Relaxed structures from a DFT study of hexafluoroacetylacetone (enol) adsorbed on bare cubic TaN(100), distorted

They can include metastable forms and reference structures, such as a clean host or a free molecule. Learned potentials proposed many of the starting structures, and made any amorphous part.

A slab (C5F6H2N48O2Ta48), relaxed in r2SCAN+rVV10 with the first 32 atoms held:
111
Lattice="12.4087 0 0 0 12.4087 0 0 0 26" pbc="T T F"
N 0 0 5
N 3.102 0 5
N 6.204 0 5
N 9.306 0 5
Ta 1.551 1.551 5
Ta 4.653 1.551 5
Ta 7.755 1.551 5
Ta 10.858 1.551 5
N 0 3.102 5
N 3.102 3.102 5
N 6.204 3.102 5
N 9.306 3.102 5
Ta 1.551 4.653 5
Ta 4.653 4.653 5
Ta 7.755 4.653 5
Ta 10.858 4.653 5
N 0 6.204 5
N 3.102 6.204 5
N 6.204 6.204 5
N 9.306 6.204 5
Ta 1.551 7.755 5
Ta 4.653 7.755 5
Ta 7.755 7.755 5
Ta 10.858 7.755 5
N 0 9.306 5
N 3.102 9.306 5
N 6.204 9.306 5
N 9.306 9.306 5
Ta 1.551 10.858 5
Ta 4.653 10.858 5
Ta 7.755 10.858 5
Ta 10.858 10.858 5
Ta 2.904 0.006 7.13
Ta 9.124 0.005 7.073
N 4.632 1.361 7.122
N 10.85 1.393 7.124
N 1.565 1.746 7.123
N 7.755 1.734 7.128
Ta 3.294 3.097 7.133
Ta 9.473 3.108 7.119
N 1.573 4.47 7.118
N 7.752 4.482 7.137
N 4.606 4.835 7.116
N 10.839 4.842 7.129
Ta 2.902 6.215 7.129
Ta 9.129 6.208 7.113
N 4.609 7.586 7.116
N 10.832 7.583 7.137
N 7.753 7.935 7.139
N 1.57 7.957 7.121
Ta 3.293 9.324 7.136
Ta 9.462 9.319 7.129
N 1.561 10.68 7.116
N 7.742 10.693 7.106
N 10.858 11.036 7.104
N 4.634 11.061 7.122
Ta 6.068 3.097 7.239
Ta 0.124 6.211 7.221
Ta 6.286 6.207 7.229
Ta 6.07 9.325 7.245
Ta 0.115 0.014 7.258
Ta 6.335 0.003 7.289
Ta 12.285 3.104 7.259
Ta 12.284 9.315 7.254
N 9.344 0.031 9.168
Ta 1.438 1.526 9.221
Ta 4.727 1.59 9.214
Ta 10.945 4.587 9.215
Ta 1.456 4.688 9.216
Ta 4.756 4.701 9.226
Ta 7.63 4.755 9.236
Ta 1.448 7.742 9.218
Ta 4.753 7.699 9.227
Ta 7.629 7.653 9.241
Ta 10.95 7.813 9.223
Ta 4.733 10.805 9.215
Ta 1.436 10.884 9.217
Ta 7.668 1.442 9.282
Ta 10.92 1.624 9.329
N 9.282 3.132 9.284
N 9.284 9.266 9.316
Ta 10.88 10.783 9.256
Ta 7.707 10.954 9.328
N 3.053 0.001 9.375
N 3.122 3.114 9.361
N 3.073 6.209 9.401
N 9.293 6.201 9.362
N 3.115 9.3 9.367
N 6.243 3.11 9.593
N 12.357 6.207 9.648
N 6.245 9.296 9.589
N 12.36 12.394 9.607
N 0.075 3.132 9.69
N 0.045 9.303 9.7
N 6.071 12.397 9.664
N 6.159 6.202 9.866
O 10.408 1.437 11.358
O 10.096 11.087 11.376
C 8.625 11.327 11.445
H 10.523 11.909 11.689
C 8.306 0.322 11.792
C 9.137 1.416 11.75
F 9.186 3.802 12.041
F 8.396 9.103 12.249
H 7.349 0.464 12.281
C 8.13 10.398 12.528
C 8.721 2.642 12.553
F 7.387 2.768 12.667
F 6.791 10.512 12.667
F 8.67 10.636 13.743
F 9.225 2.557 13.798

A slab (C5F6H2N48O2Ta48), relaxed in r2SCAN+rVV10 with the first 32 atoms held:
111
Lattice="12.4087 0 0 0 12.4087 0 0 0 26" pbc="T T F"
N 0 0 5
N 3.102 0 5
N 6.204 0 5
N 9.306 0 5
Ta 1.551 1.551 5
Ta 4.653 1.551 5
Ta 7.755 1.551 5
Ta 10.858 1.551 5
N 0 3.102 5
N 3.102 3.102 5
N 6.204 3.102 5
N 9.306 3.102 5
Ta 1.551 4.653 5
Ta 4.653 4.653 5
Ta 7.755 4.653 5
Ta 10.858 4.653 5
N 0 6.204 5
N 3.102 6.204 5
N 6.204 6.204 5
N 9.306 6.204 5
Ta 1.551 7.755 5
Ta 4.653 7.755 5
Ta 7.755 7.755 5
Ta 10.858 7.755 5
N 0 9.306 5
N 3.102 9.306 5
N 6.204 9.306 5
N 9.306 9.306 5
Ta 1.551 10.858 5
Ta 4.653 10.858 5
Ta 7.755 10.858 5
Ta 10.858 10.858 5
Ta 2.904 0.006 7.13
Ta 9.124 0.005 7.073
N 4.632 1.361 7.123
N 10.851 1.392 7.124
N 1.566 1.746 7.123
N 7.755 1.734 7.128
Ta 3.294 3.097 7.133
Ta 9.473 3.108 7.12
N 1.573 4.469 7.118
N 7.752 4.481 7.137
N 4.606 4.835 7.115
N 10.84 4.841 7.129
Ta 2.901 6.214 7.13
Ta 9.129 6.207 7.113
N 4.608 7.585 7.115
N 10.832 7.582 7.136
N 7.753 7.934 7.139
N 1.57 7.957 7.121
Ta 3.294 9.324 7.136
Ta 9.462 9.318 7.128
N 1.561 10.679 7.116
N 7.742 10.693 7.107
N 10.858 11.036 7.103
N 4.634 11.061 7.122
Ta 6.068 3.097 7.239
Ta 0.124 6.21 7.221
Ta 6.286 6.206 7.23
Ta 6.071 9.324 7.244
Ta 0.115 0.014 7.257
Ta 6.335 0.003 7.289
Ta 12.285 3.103 7.26
Ta 12.284 9.314 7.253
N 9.344 0.029 9.168
Ta 1.438 1.526 9.22
Ta 4.727 1.589 9.214
Ta 10.944 4.585 9.216
Ta 1.455 4.687 9.216
Ta 4.756 4.701 9.226
Ta 7.63 4.754 9.237
Ta 1.449 7.741 9.217
Ta 4.753 7.699 9.227
Ta 7.629 7.651 9.241
Ta 10.95 7.812 9.223
Ta 4.733 10.804 9.215
Ta 1.436 10.883 9.216
Ta 7.668 1.44 9.283
Ta 10.919 1.623 9.33
N 9.281 3.131 9.286
N 9.284 9.264 9.316
Ta 10.879 10.781 9.254
Ta 7.707 10.952 9.327
N 3.053 0 9.375
N 3.122 3.113 9.361
N 3.073 6.208 9.401
N 9.294 6.2 9.363
N 3.115 9.299 9.367
N 6.242 3.108 9.593
N 12.357 6.205 9.648
N 6.245 9.296 9.589
N 12.359 12.393 9.604
N 0.074 3.131 9.691
N 0.046 9.301 9.699
N 6.07 12.396 9.663
N 6.159 6.201 9.866
O 10.405 1.432 11.36
O 10.101 11.084 11.373
C 8.628 11.319 11.445
C 9.132 1.41 11.749
H 10.525 11.907 11.685
C 8.305 0.313 11.793
F 9.187 3.794 12.048
F 8.404 9.092 12.242
H 7.346 0.451 12.279
C 8.138 10.386 12.526
C 8.712 2.634 12.553
F 7.378 2.764 12.654
F 6.799 10.498 12.67
F 8.681 10.62 13.74
F 9.204 2.544 13.802

A slab (C5F6H2N48O2Ta48), relaxed in r2SCAN+rVV10 with the first 32 atoms held:
111
Lattice="12.4087 0 0 0 12.4087 0 0 0 26" pbc="T T F"
N 0 0 5
N 3.102 0 5
N 6.204 0 5
N 9.306 0 5
Ta 1.551 1.551 5
Ta 4.653 1.551 5
Ta 7.755 1.551 5
Ta 10.858 1.551 5
N 0 3.102 5
N 3.102 3.102 5
N 6.204 3.102 5
N 9.306 3.102 5
Ta 1.551 4.653 5
Ta 4.653 4.653 5
Ta 7.755 4.653 5
Ta 10.858 4.653 5
N 0 6.204 5
N 3.102 6.204 5
N 6.204 6.204 5
N 9.306 6.204 5
Ta 1.551 7.755 5
Ta 4.653 7.755 5
Ta 7.755 7.755 5
Ta 10.858 7.755 5
N 0 9.306 5
N 3.102 9.306 5
N 6.204 9.306 5
N 9.306 9.306 5
Ta 1.551 10.858 5
Ta 4.653 10.858 5
Ta 7.755 10.858 5
Ta 10.858 10.858 5
N 4.661 1.341 7.083
N 10.846 1.395 7.123
N 1.575 1.724 7.113
N 7.773 1.734 7.128
Ta 9.457 3.123 7.121
N 1.6 4.474 7.105
N 4.586 4.829 7.112
N 10.856 4.838 7.143
Ta 2.888 6.218 7.144
Ta 9.14 6.185 7.112
N 4.609 7.583 7.12
N 10.832 7.578 7.13
N 7.761 7.915 7.129
N 1.549 7.962 7.108
Ta 3.291 9.317 7.146
Ta 9.468 9.319 7.124
N 1.564 10.667 7.119
N 7.76 10.677 7.058
N 10.854 11.036 7.113
N 4.639 11.057 7.093
Ta 2.913 12.403 7.141
Ta 9.141 12.404 7.11
Ta 3.29 3.08 7.158
Ta 6.071 3.09 7.237
Ta 12.319 3.116 7.228
N 7.743 4.472 7.152
Ta 0.127 6.212 7.216
Ta 6.279 6.195 7.228
Ta 6.065 9.323 7.235
Ta 0.134 12.401 7.218
Ta 12.259 9.316 7.276
Ta 6.37 12.396 7.263
N 9.33 0.016 9.246
Ta 4.649 1.645 9.184
Ta 1.434 1.656 9.224
Ta 10.988 1.708 9.231
Ta 1.446 4.601 9.227
Ta 10.972 4.583 9.244
Ta 4.755 4.711 9.234
Ta 7.628 4.717 9.25
Ta 7.632 7.593 9.235
Ta 4.767 7.656 9.229
Ta 1.494 7.753 9.203
Ta 4.745 10.79 9.228
Ta 1.435 10.911 9.208
Ta 7.667 1.396 9.283
N 9.3 6.189 9.35
Ta 10.944 7.881 9.259
N 9.266 9.286 9.286
Ta 10.911 10.8 9.336
Ta 7.618 10.911 9.305
N 3.048 0.02 9.357
N 9.314 3.11 9.369
N 3.071 6.199 9.401
N 3.128 9.281 9.374
N 6.037 0.039 9.482
N 12.377 0.06 9.536
N 3.108 3.147 9.451
N 6.249 9.229 9.535
N 6.231 3.08 9.599
N 12.38 6.22 9.575
N 0.109 9.312 9.654
N 0.016 3.139 9.91
N 6.179 6.175 9.912
O 10.539 10.918 11.344
H 9.024 0.319 11.498
O 8.063 0.436 11.585
F 10.643 7.997 11.593
F 5.164 10.788 11.592
C 7.542 11.447 11.559
C 9.689 10.185 12.051
F 5.687 0.398 12.23
C 8.37 10.42 12.229
C 6.175 11.57 12.23
C 10.318 8.961 12.635
H 7.831 9.7 12.833
F 11.493 9.186 13.206
F 9.555 8.265 13.464
F 6.118 11.124 13.491

A slab (C5F6H2N48O2Ta48), relaxed in rev-vdW-DF2 with the first 32 atoms held:
111
Lattice="12.4534 0 0 0 12.4534 0 0 0 26.0936" pbc="T T F"
N 0 0 5.018
N 3.113 0 5.018
N 6.226 0 5.018
N 9.339 0 5.018
Ta 1.557 1.557 5.018
Ta 4.67 1.557 5.018
Ta 7.783 1.557 5.018
Ta 10.897 1.557 5.018
N 0 3.113 5.018
N 3.113 3.113 5.018
N 6.226 3.113 5.018
N 9.339 3.113 5.018
Ta 1.557 4.67 5.018
Ta 4.67 4.67 5.018
Ta 7.783 4.67 5.018
Ta 10.897 4.67 5.018
N 0 6.226 5.018
N 3.113 6.226 5.018
N 6.226 6.226 5.018
N 9.339 6.226 5.018
Ta 1.557 7.783 5.018
Ta 4.67 7.783 5.018
Ta 7.783 7.783 5.018
Ta 10.897 7.783 5.018
N 0 9.339 5.018
N 3.113 9.339 5.018
N 6.226 9.339 5.018
N 9.339 9.339 5.018
Ta 1.557 10.897 5.018
Ta 4.67 10.897 5.018
Ta 7.783 10.897 5.018
Ta 10.897 10.897 5.018
N 10.894 1.392 7.144
N 7.764 10.732 7.119
N 10.905 11.073 7.126
Ta 9.164 12.451 7.115
Ta 2.949 0.002 7.172
N 4.656 1.383 7.164
N 1.567 1.737 7.156
N 7.79 1.732 7.152
Ta 3.276 3.114 7.162
Ta 9.514 3.111 7.163
N 1.572 4.502 7.159
N 7.79 4.495 7.158
N 4.651 4.842 7.16
N 10.879 4.851 7.154
Ta 2.95 6.233 7.162
Ta 9.173 6.229 7.161
N 4.651 7.616 7.16
N 10.869 7.618 7.162
N 1.569 7.965 7.16
N 7.789 7.961 7.162
Ta 3.273 9.349 7.166
Ta 9.495 9.359 7.174
N 1.557 10.73 7.152
N 4.662 11.077 7.164
Ta 0.107 0.013 7.288
Ta 6.357 0.002 7.297
Ta 6.109 3.105 7.271
Ta 12.329 3.115 7.262
Ta 0.112 6.234 7.253
Ta 6.335 6.228 7.258
Ta 12.325 9.346 7.264
Ta 6.107 9.354 7.278
N 9.369 0.036 9.221
Ta 1.477 1.521 9.267
Ta 7.71 1.489 9.317
Ta 4.737 1.599 9.269
N 9.328 3.144 9.344
Ta 1.468 4.721 9.268
Ta 4.75 4.654 9.271
Ta 7.691 4.735 9.263
Ta 10.977 4.651 9.256
Ta 1.468 7.744 9.269
Ta 7.687 7.72 9.269
Ta 4.74 7.793 9.269
Ta 10.979 7.796 9.266
Ta 4.745 10.847 9.271
Ta 1.473 10.934 9.267
Ta 10.907 10.851 9.294
Ta 10.956 1.599 9.363
N 3.124 3.122 9.421
N 3.098 6.229 9.441
N 9.329 6.223 9.431
N 3.118 9.337 9.428
N 9.329 9.296 9.377
Ta 7.763 10.958 9.359
N 3.091 12.452 9.437
N 6.266 9.335 9.646
N 12.426 12.437 9.644
N 0.056 3.136 9.66
N 6.264 3.118 9.659
N 6.172 6.227 9.725
N 12.418 6.23 9.718
N 0.031 9.334 9.665
N 6.137 12.443 9.655
O 10.461 1.411 11.409
O 10.146 11.143 11.421
C 8.664 11.367 11.492
H 10.567 11.992 11.715
C 8.337 0.323 11.834
C 9.183 1.414 11.81
F 9.292 3.802 12.157
H 7.372 0.464 12.327
F 8.451 9.134 12.327
C 8.792 2.634 12.643
C 8.18 10.441 12.593
F 6.83 10.552 12.746
F 7.449 2.789 12.755
F 8.734 10.7 13.811
F 9.29 2.504 13.899

A slab (C5F6H2N48O2Ta48), relaxed in vdW-DF2 with the first 32 atoms held:
111
Lattice="12.7711 0 0 0 12.7711 0 0 0 26.7592" pbc="T T F"
N 0 0 5.146
N 3.193 0 5.146
N 6.385 0 5.146
N 9.578 0 5.146
Ta 1.596 1.596 5.146
Ta 4.789 1.596 5.146
Ta 7.981 1.596 5.146
Ta 11.175 1.596 5.146
N 0 3.193 5.146
N 3.193 3.193 5.146
N 6.385 3.193 5.146
N 9.578 3.193 5.146
Ta 1.596 4.789 5.146
Ta 4.789 4.789 5.146
Ta 7.981 4.789 5.146
Ta 11.175 4.789 5.146
N 0 6.385 5.146
N 3.193 6.385 5.146
N 6.385 6.385 5.146
N 9.578 6.385 5.146
Ta 1.596 7.981 5.146
Ta 4.789 7.981 5.146
Ta 7.981 7.981 5.146
Ta 11.175 7.981 5.146
N 0 9.578 5.146
N 3.193 9.578 5.146
N 6.385 9.578 5.146
N 9.578 9.578 5.146
Ta 1.596 11.175 5.146
Ta 4.789 11.175 5.146
Ta 7.981 11.175 5.146
Ta 11.175 11.175 5.146
N 4.748 1.392 7.321
N 11.154 1.54 7.324
N 8.017 1.668 7.341
N 1.664 1.797 7.337
Ta 9.634 3.336 7.337
N 1.64 4.625 7.334
N 4.738 4.952 7.336
Ta 9.534 6.241 7.333
N 4.721 7.776 7.318
N 1.668 8.185 7.317
N 1.645 11.017 7.334
N 7.816 11.068 7.253
N 4.757 11.343 7.327
N 11.319 11.286 7.329
Ta 9.524 12.595 7.345
Ta 0.198 0.046 7.402
Ta 2.967 0.018 7.383
Ta 3.433 3.175 7.375
Ta 6.197 3.163 7.419
N 7.881 4.649 7.4
N 11.283 4.918 7.383
Ta 0.185 6.423 7.41
Ta 2.954 6.403 7.367
N 11.121 7.915 7.357
N 8.026 8.07 7.351
Ta 3.439 9.574 7.385
Ta 6.189 9.552 7.411
Ta 9.601 9.764 7.361
Ta 12.732 3.182 7.548
Ta 6.422 6.374 7.515
Ta 12.744 9.574 7.518
Ta 6.439 12.757 7.56
N 9.657 0.097 9.476
Ta 7.861 1.483 9.536
Ta 7.83 7.845 9.537
Ta 11.298 8.147 9.54
Ta 4.939 1.493 9.561
Ta 1.409 1.751 9.593
N 3.193 3.198 9.59
N 9.587 3.214 9.561
Ta 11.33 4.616 9.584
Ta 1.471 4.702 9.559
Ta 4.941 4.911 9.564
Ta 7.831 4.954 9.583
N 3.186 6.384 9.594
N 9.53 6.394 9.591
Ta 4.937 7.86 9.555
Ta 1.44 8.085 9.553
N 3.192 9.563 9.584
N 9.568 9.557 9.583
Ta 1.438 11.03 9.558
Ta 11.281 11.063 9.592
Ta 5 11.283 9.575
N 3.229 12.753 9.561
Ta 11.259 1.697 9.711
Ta 8.01 11.315 9.699
N 6.426 3.196 9.802
N 12.715 6.4 9.78
N 6.442 9.588 9.776
N 0.016 12.77 9.751
N 6.353 0.017 10.245
N 0.083 3.264 10.332
N 6.361 6.396 10.316
N 0.039 9.552 10.303
O 10.84 1.448 11.739
O 10.478 11.277 11.743
C 8.991 11.624 11.898
C 9.631 1.337 12.328
C 8.809 0.245 12.403
H 10.996 11.83 12.359
F 9.565 3.758 12.543
F 8.651 9.312 12.551
C 8.485 10.626 12.941
H 7.901 0.383 12.975
C 9.282 2.563 13.182
F 7.138 10.808 13.172
F 7.956 2.62 13.543
F 9.116 10.732 14.17
F 10.02 2.57 14.342
